Relaxed point defects in Ti7MoNb3B12C5 (R3m)

Each is one defect in a periodic cell, named by the atoms that it adds and removes. Nearby atoms may have rearranged, and its site needn't be the most stable one. Unless it was free, the lattice is the bulk crystal's, which may come from another functional.

One interstitial H atom (B36C15HMo3Nb9Ti21), relaxed in r2SCAN with the lattice free:
85
Lattice="0 5.309 -0.0003 -4.5979 -7.9635 0.0004 0 -1.7713 32.2089" pbc="T T T"
H -1.532 -0.886 0.196
B -4.597 -6.195 1.603
B -4.582 -4.434 1.627
B -3.064 -3.541 1.603
B -3.079 -1.78 1.627
B -1.532 -0.886 1.622
B -1.532 0.9 1.627
Ti -4.594 -7.963 3.2
Ti -3.067 -5.309 3.2
Ti -1.532 -2.659 3.2
B -4.597 -6.195 4.791
B -4.597 -4.426 4.808
B -3.064 -3.541 4.791
B -3.064 -1.771 4.808
B -1.532 -0.886 4.79
B -1.532 0.883 4.808
Ti -4.597 -7.965 6.422
Ti -3.065 -5.311 6.422
Ti -1.532 -2.657 6.422
B -4.597 -6.196 7.93
B -3.064 -3.541 7.93
B -1.532 -0.887 7.929
B -4.597 -4.426 7.977
B -3.064 -1.772 7.977
B -1.532 0.883 7.977
Mo -4.597 -7.965 9.616
Mo -3.065 -5.311 9.616
Mo -1.532 -2.657 9.616
C -4.597 -4.426 10.867
C -3.064 -1.772 10.867
C -1.532 0.883 10.867
Ti -4.597 -6.196 12.149
Ti -3.064 -3.541 12.149
Ti -1.532 -0.887 12.149
C -4.597 -7.966 13.367
C -3.064 -5.311 13.367
C -1.532 -2.656 13.367
Nb -4.597 -4.426 14.726
Nb -3.064 -1.772 14.726
Nb -1.532 0.882 14.726
C -4.597 -6.196 16.026
C -3.064 -3.542 16.026
C -1.532 -0.887 16.026
Ti -4.597 -7.966 17.256
Ti -3.064 -5.311 17.256
Ti -1.532 -2.657 17.255
C -4.597 -4.426 18.537
C -3.064 -1.772 18.537
C -1.532 0.883 18.537
Nb -4.597 -6.196 19.82
Nb -3.064 -3.541 19.819
Nb -1.532 -0.887 19.819
C -4.597 -7.966 21.161
C -3.064 -5.311 21.161
C -1.532 -2.657 21.161
Nb -4.597 -4.427 22.491
Nb -3.064 -1.772 22.491
Nb -1.532 0.883 22.49
B -4.597 -7.966 24.213
B -4.597 -6.196 24.212
B -3.064 -5.312 24.213
B -3.064 -3.542 24.211
B -1.532 -2.657 24.214
B -1.532 -0.887 24.211
Ti -4.597 -4.427 25.78
Ti -3.065 -1.772 25.78
Ti -1.532 0.882 25.78
B -4.597 -7.966 27.384
B -4.597 -6.197 27.391
B -3.064 -5.312 27.384
B -3.064 -3.542 27.39
B -1.532 -2.657 27.385
B -1.532 -0.888 27.39
Ti -4.593 -4.425 28.985
Ti -3.068 -1.771 28.985
Ti -1.532 0.878 28.985
B -4.597 -7.966 30.585
B -4.596 -6.197 30.582
B -3.064 -5.312 30.585
B -3.065 -3.543 30.582
B -1.532 -2.657 30.551
B -1.532 -0.887 30.582
Ti -3.098 -7.063 32.201
Ti -4.564 -4.408 32.201
Ti -1.532 0.843 32.201
